Relaxed structures from a DFT study of the aqueous cleavage of the Si-O bond of Si(OH)3-OGe(OH)3 (a cluster model of SiGe's oxide) by water; 3 further explicit waters

They can include metastable forms and fragments. Learned potentials proposed many of the starting structures.

The reactants' complex (1 Ge, 14 H, 11 O and 1 Si atoms, singlet), relaxed in B3LYP-D4 in a continuum of water:
27
pbc="F F F"
O -1.467 0.661 0.341
Ge -0.416 -0.319 1.402
O 0.186 0.565 2.803
O -1.327 -1.668 2.057
O 0.961 -0.887 0.433
Si 1.488 -0.914 -1.116
O 1.809 0.607 -1.618
O 0.447 -1.708 -2.088
O 2.858 -1.802 -1.238
O 1.464 2.864 1.959
O -2.161 -1.05 -1.689
O 0.294 2.566 -0.499
O -2.308 -3.182 0.051
H -0.962 1.435 -0.021
H 0.665 1.391 2.544
H -1.68 -2.266 1.34
H 1.273 1.356 -1.253
H -0.513 -1.478 -2.034
H 3.676 -1.437 -0.87
H 1.271 3.656 2.487
H 2.433 2.8 1.945
H -2.776 -0.743 -2.371
H -2.062 -0.314 -1.036
H 0.728 2.821 0.35
H 0.101 3.39 -0.972
H -1.658 -3.84 -0.241
H -2.324 -2.504 -0.664

The products' complex (1 Ge, 14 H, 11 O and 1 Si atoms, singlet), relaxed in B3LYP-D4 in a continuum of water:
27
pbc="F F F"
O -0.466 3.043 0.182
Ge 0.563 1.917 -0.718
O 1.58 2.795 -1.867
O 1.637 1.006 0.378
O -0.394 0.829 -1.746
Si 1.182 -2.301 -0.934
O 2.477 -1.466 -0.405
O 1.643 -3.795 -1.404
O 0.478 -1.669 -2.258
O 0.154 -0.325 2.217
O -1.935 1.359 1.783
O -2.729 0.244 -0.595
O 0.13 -2.344 0.344
H -1.041 2.554 0.824
H 2.285 3.303 -1.434
H 1.14 0.629 1.153
H 2.304 -0.529 -0.135
H 2.052 -4.388 -0.756
H 0.157 -0.735 -2.162
H -1.238 0.728 2.091
H 0.508 -0.612 3.072
H -3.478 0.729 -0.974
H -2.477 1.575 2.557
H -2.587 0.642 0.298
H -1.295 0.633 -1.351
H -0.762 -2.693 0.193
H 0.114 -1.131 1.647

An intermediate (1 Ge, 14 H, 11 O and 1 Si atoms, singlet), relaxed in B3LYP-D4 in a continuum of water:
27
pbc="F F F"
O -1.727 -1.505 -0.782
Ge -1.745 -0.03 0.194
O -2.958 1.058 -0.481
O -2.101 -0.374 1.912
O -0.21 0.806 0.277
Si 1.316 0.75 -0.349
O 1.694 -0.332 -1.562
O 2.51 1.413 0.604
O 1.044 2.129 -1.364
O 1.653 -0.859 0.795
O 0.379 -0.772 3.154
O -1.52 2.761 -2.032
O 0.437 -3.095 -0.176
H -0.987 -2.116 -0.544
H -2.504 1.71 -1.086
H -2.802 -1.034 2.039
H 1.581 0.032 -2.451
H 2.648 2.356 0.434
H 1.77 2.399 -1.943
H 1.275 -1.693 0.417
H 1.249 -0.782 1.706
H -0.54 -0.628 2.834
H 0.582 0.005 3.697
H -0.574 2.533 -1.832
H -1.626 2.59 -2.979
H 0.842 -3.517 -0.951
H 0.315 -3.807 0.471

An intermediate (1 Ge, 14 H, 11 O and 1 Si atoms, singlet), relaxed in B3LYP-D4 in a continuum of water:
27
pbc="F F F"
O 1.771 2.302 0.573
Ge 1.465 0.901 -0.481
O 2.295 -0.46 0.354
O 2.326 1.403 -1.954
O -0.262 0.653 -0.652
Si -0.932 -0.775 -1.526
O -1.586 -2.195 -2.295
O -1.987 0.234 -2.362
O 0.649 -1.043 -2.089
O -1.651 1.919 1.255
O 1.285 -0.681 2.893
O -1.359 -1.434 -0.008
O -1.192 -0.396 2.281
H 1.284 2.242 1.41
H 2.149 -1.292 -0.127
H 2.156 0.758 -2.66
H -1.753 -2.089 -3.241
H -1.834 1.17 -2.172
H 0.775 -1.867 -2.58
H -1.156 1.575 0.461
H -1.142 2.682 1.569
H -1.374 0.581 2.053
H 1.733 -0.618 2.013
H -1.849 -2.267 -0.071
H 1.658 0.038 3.427
H -1.257 -0.868 1.355
H -0.211 -0.472 2.576

An intermediate (1 Ge, 14 H, 11 O and 1 Si atoms, singlet), relaxed in B3LYP-D4 in a continuum of water:
27
pbc="F F F"
O -0.064 2.957 -0.11
Ge 1.014 1.565 -0.268
O 2.179 2.03 -1.507
O 1.821 1.155 1.25
O -0.018 0.181 -0.817
Si 0.596 -1.628 -1.077
O 1.167 -3.244 -1.22
O 2.085 -0.86 -1.173
O -0.396 -1.603 -2.42
O -0.245 -0.158 2.468
O -1.881 1.914 1.724
O -2.553 0.559 -0.537
O -0.108 -1.931 0.42
H -0.752 2.768 0.572
H 2.645 1.229 -1.81
H 1.182 0.692 1.849
H 1.671 -3.449 -2.02
H 2.853 -1.448 -1.14
H -0.477 -2.468 -2.848
H -1.356 1.185 2.138
H -0.256 -0.863 1.77
H -2.516 1.111 0.282
H -2.413 2.309 2.43
H -2.914 1.141 -1.225
H -1.026 0.327 -0.752
H -0.014 -2.853 0.703
H -0.226 -0.616 3.321
